Relaxed structures: I4/mmm Pt2Si(112) on Cc Cu2SiSe3(010)

2 cells of Pt2Si(112) on 1 of Cu2SiSe3(010), with [1-31] along [100]; the film is strained by −3.0% and −4.5% in the plane and +4.0% along its normal. The learned potential PET-MAD placed the film on the substrate, for up to three pairs of terminations. DFT then relaxed up to 6 Å on each side of the interface, with the rest of the substrate held and the rest of the film rigid, and the same atoms of each slab alone.

The interface (16 Cu, 24 Pt, 24 Se and 20 Si atoms), relaxed in r2SCAN+rVV10:
84
Lattice="6.6531 0 0 2.1079 6.3166 0 0 0 48" pbc="T T F"
Se 4.475 5.409 6.82
Se 6.721 2.44 6.979
Si 4.844 3.396 7.675
Cu 0.564 0.263 7.825
Cu 5.365 6.154 8.919
Se 3.399 2.298 8.972
Cu 1.105 3.074 9.065
Se 7.728 5.5 9.191
Cu 4.363 3.161 10.98
Se 4.387 5.552 11.034
Si 2.21 6.156 11.009
Se 6.661 2.242 11.088
Se 7.708 5.404 12.932
Se 3.349 2.386 13.002
Si 1.179 3.006 13.003
Cu 5.435 6.314 13.028
Se 6.693 2.358 14.841
Cu 2.163 6.3 14.876
Cu 4.435 3.141 14.992
Se 4.42 5.517 15.026
Cu 1.054 3.156 16.84
Se 3.327 2.246 16.935
Se 7.73 5.544 16.866
Si 5.559 6.164 16.864
Se 6.676 2.386 18.845
Si 4.506 3.006 18.846
Se 4.381 5.404 18.775
Cu 2.108 6.314 18.87
Se 3.366 2.358 20.684
Cu 5.489 6.3 20.719
Cu 1.109 3.141 20.834
Se 7.747 5.517 20.869
Cu 4.381 3.156 22.682
Se 4.403 5.544 22.708
Si 2.233 6.164 22.707
Se 6.654 2.246 22.778
Se 7.715 5.416 24.609
Se 3.309 2.336 24.652
Si 1.152 3.002 24.723
Cu 5.374 6.269 24.76
Cu 0.416 0.023 26.292
Se 6.686 2.324 26.577
Cu 4.363 2.946 26.681
Se 4.577 5.295 26.751
Se 7.99 5.528 28.199
Se 3.104 1.976 28.511
Si 5.784 6.014 28.59
Cu 7.154 3.351 28.829
Pt 5.871 0.045 30.602
Pt 1.46 1.638 30.622
Pt 5.799 4.812 30.61
Si 5.871 2.411 30.654
Pt 3.614 3.19 30.657
Si 3.566 5.575 30.805
Si 2.581 2.312 32.712
Pt 6.982 3.149 32.741
Si 7.01 5.511 32.716
Pt 4.855 1.551 32.759
Pt 2.583 4.685 32.81
Pt 4.752 6.268 32.807
Pt 1.557 1.503 34.837
Si 5.974 2.271 34.858
Pt 3.731 3.034 34.852
Pt 5.951 4.646 34.858
Si 3.705 5.427 34.886
Pt 8.107 6.206 34.852
Pt 4.938 1.424 36.952
Si 2.692 2.204 36.966
Pt 7.099 2.981 36.952
Pt 2.666 4.582 36.952
Si 7.072 5.363 36.966
Pt 4.827 6.139 36.952
Pt 1.652 1.364 39.028
Pt 3.821 2.926 39.027
Pt 6.033 4.522 39.028
Pt 8.201 6.084 39.027
Si 6.062 2.15 39.115
Si 3.789 5.308 39.115
Pt 5.006 1.328 41.125
Pt 7.182 2.898 41.122
Pt 2.733 4.486 41.125
Pt 4.91 6.056 41.122
Si 2.769 2.114 41.191
Si 7.149 5.272 41.191

The strained slab of I4/mmm Pt2Si(112) alone (24 Pt and 12 Si atoms), relaxed in r2SCAN+rVV10:
36
Lattice="6.6531 0 0 2.1079 6.3166 0 0 0 24" pbc="T T F"
Si 5.967 2.24 6.685
Si 3.694 5.399 6.685
Pt 1.545 1.449 6.806
Pt 3.736 3.03 6.805
Pt 5.925 4.607 6.806
Pt 8.116 6.188 6.806
Si 2.65 2.226 8.812
Si 7.03 5.384 8.812
Pt 4.895 1.447 8.865
Pt 7.057 3.006 8.866
Pt 2.623 4.605 8.865
Pt 4.785 6.165 8.866
Pt 1.588 1.421 10.943
Si 5.993 2.2 10.93
Pt 3.746 2.979 10.943
Pt 5.968 4.58 10.944
Si 3.72 5.359 10.93
Pt 8.126 6.138 10.943
Pt 4.934 1.391 13.036
Si 2.687 2.171 13.05
Pt 7.095 2.947 13.037
Pt 2.661 4.549 13.036
Si 7.068 5.33 13.05
Pt 4.822 6.106 13.037
Pt 1.648 1.331 15.113
Pt 3.816 2.893 15.111
Pt 6.028 4.489 15.113
Pt 8.197 6.051 15.111
Si 6.057 2.116 15.2
Si 3.784 5.275 15.2
Pt 5.001 1.295 17.21
Pt 7.178 2.864 17.207
Pt 2.728 4.453 17.21
Pt 4.905 6.023 17.207
Si 2.764 2.08 17.275
Si 7.145 5.239 17.275
